Relaxed surfaces of LiSr3CdAsS3 (R3m)

Miller indices refer to the conventional cell with roughly a = 4.3 Å, c = 42.9 Å. A slab's termination, or an adsorbate's site, needn't be the most stable one. Unless it was free, the lattice is the bulk crystal's, which may come from another functional.

A (0001) slab (1 As, 1 Cd, 1 Li, 3 S and 3 Sr atoms), relaxed in r2SCAN with the first 3 atoms held:
9
Lattice="4.3242 0 0 -2.1621 3.7448 0 0 0 27.6856" pbc="T T F"
S 0 0 12.01
Sr 0 2.497 13.765
S 2.162 1.248 15.468
Li 0 0 7.885
S 0 2.497 8.531
Sr 2.162 1.248 10.29
Sr 0 0 17.197
As 0 2.497 19.184
Cd 2.162 1.248 19.848

A (11-20) slab (5 As, 5 Cd, 5 Li, 15 S and 15 Sr atoms), relaxed in r2SCAN:
45
Lattice="7.4896 0 0 2.4965 14.1138 0 0 0 24.0483" pbc="T T F"
As 7.315 10.698 7.371
S 5.029 3.384 7.826
S 2.428 6.847 7.788
Sr 4.818 8.645 7.779
Sr 2.6 1.677 7.913
Sr 7.47 5.156 7.9
Li 7.712 13.273 7.892
S 2.633 14.043 7.935
Cd 2.194 11.484 8.023
Sr 8.698 8.64 9.747
Cd 6.346 11.333 9.723
Sr 3.737 5.179 9.807
S 6.201 6.926 9.799
Sr 6.28 1.717 9.872
S 1.269 3.419 9.855
As 3.782 10.539 9.856
Li 3.806 13.222 9.931
S 6.303 14.1 9.897
Sr 2.562 1.725 12.024
S 5.028 3.456 12.024
Sr 7.486 5.215 12.024
S 2.449 6.897 12.024
Sr 4.937 8.611 12.024
As 7.444 10.549 12.024
Cd 2.451 11.362 12.024
Li 7.512 13.192 12.024
S 2.576 14.058 12.024
Li 3.806 13.222 14.117
Sr 6.28 1.717 14.176
S 1.269 3.419 14.193
Sr 3.737 5.179 14.241
S 6.201 6.926 14.249
As 3.782 10.539 14.192
S 6.303 14.1 14.151
Sr 8.698 8.64 14.302
Cd 6.346 11.333 14.325
Cd 2.194 11.484 16.026
Sr 2.6 1.677 16.135
Sr 7.47 5.156 16.148
S 2.633 14.043 16.113
S 5.029 3.384 16.222
Li 7.712 13.273 16.156
S 2.428 6.847 16.26
Sr 4.818 8.645 16.27
As 7.315 10.698 16.677

A (10-17) slab (4 As, 4 Cd, 4 Li, 12 S and 12 Sr atoms), relaxed in r2SCAN with the first 16 atoms held:
36
Lattice="4.3242 0 0 -2.1621 16.5997 0 0 0 26.9757" pbc="T T F"
S 0 14.622 11.482
Sr 0 0.148 11.634
S 2.162 2.253 11.799
Sr 0 4.402 11.937
S 2.162 6.507 12.102
Sr 0 8.654 12.241
As 2.162 10.95 12.287
Cd 0 12.32 12.908
Li 0 15.188 14.068
S 2.162 16.594 14.666
Sr 2.162 2.119 14.818
S 0 4.224 14.983
Sr 2.162 6.373 15.121
S 0 8.478 15.286
Sr 2.162 10.625 15.425
As 0 12.921 15.471
Li 0 11.393 8.089
S 2.162 12.725 8.423
Sr 0 14.825 8.542
S 0 0.328 8.66
Sr 2.162 2.458 8.835
As 0 8.904 8.948
S 0 4.52 8.962
Sr 2.162 6.679 9.066
Cd 2.162 10.201 9.703
Li 2.162 13.175 10.842
Cd 2.162 14.295 16.174
Li 0 0.601 17.137
S 2.162 1.929 17.791
Sr 0 4.114 17.922
S 2.162 6.146 18.151
Sr 0 8.297 18.21
S 2.162 10.398 18.462
Sr 0 12.475 18.542
Cd 0 16.191 18.842
As 2.162 14.828 18.863

A (1 0 -1 10) slab (4 As, 4 Cd, 4 Li, 12 S and 12 Sr atoms), relaxed in r2SCAN with the first 18 atoms held:
36
Lattice="4.3242 0 0 0 18.8419 0 0 0 25.2061" pbc="T T F"
As 2.162 10.391 10.505
Sr 0 8.12 10.847
Cd 0 11.846 10.885
S 2.162 5.981 11.073
Sr 0 3.878 11.266
S 2.162 1.737 11.494
Li 0 14.869 11.544
Sr 0 18.476 11.687
S 2.162 16.356 11.896
As 0 12.872 13.31
Sr 2.162 10.601 13.652
Cd 2.162 14.327 13.69
S 0 8.462 13.878
Sr 2.162 6.359 14.071
S 0 4.218 14.299
Li 2.162 17.35 14.349
Sr 2.162 2.115 14.492
S 0 18.836 14.701
As 0 7.716 7.622
Sr 2.162 5.567 8.054
Cd 2.162 9.001 8.177
S 0 3.422 8.314
Sr 2.162 1.426 8.542
S 0 18.111 8.733
Sr 2.162 16.087 8.953
Li 2.162 12.645 9.065
S 0 13.977 9.21
Cd 0 16.638 16.081
As 2.162 15.309 16.279
Sr 0 12.925 16.411
S 2.162 10.905 16.67
Sr 0 8.751 16.8
Li 0 1.266 17.133
S 2.162 6.679 17.083
Sr 0 4.574 17.223
S 2.162 2.431 17.382
